Relaxed point defects in ZrAl (Cmcm)

Each is one defect in a periodic cell, named by the atoms that it adds and removes. Nearby atoms may have rearranged, and its site needn't be the most stable one. Unless it was free, the lattice is the bulk crystal's, which may come from another functional.

One interstitial He atom (Al8HeZr8), relaxed in r2SCAN with the lattice free:
17
Lattice="3.376 -10.9454 0.0084 5.065 -16.4146 -4.2832 5.0798 5.4776 -0.0057" pbc="T T T"
Zr 6.666 -20.241 -3.186
Al 6.688 -17.258 -3.167
Al 10.193 -17.281 -3.191
Zr 8.462 -14.8 -3.204
Zr 5.073 -14.722 -3.206
Al 4.987 -11.76 -3.189
Al 8.568 -11.831 -3.189
Zr 6.839 -9.377 -3.2
He 8.459 -19.245 -2.77
Zr 6.759 -12.713 -1.157
Al 8.498 -10.285 -1.058
Zr 8.477 -7.359 -1.05
Al 5.038 -10.305 -1.004
Al 6.803 -4.811 -1.043
Al 3.345 -4.737 -1.036
Zr 6.768 -1.873 -1.024
Zr 5.066 -7.206 -0.92
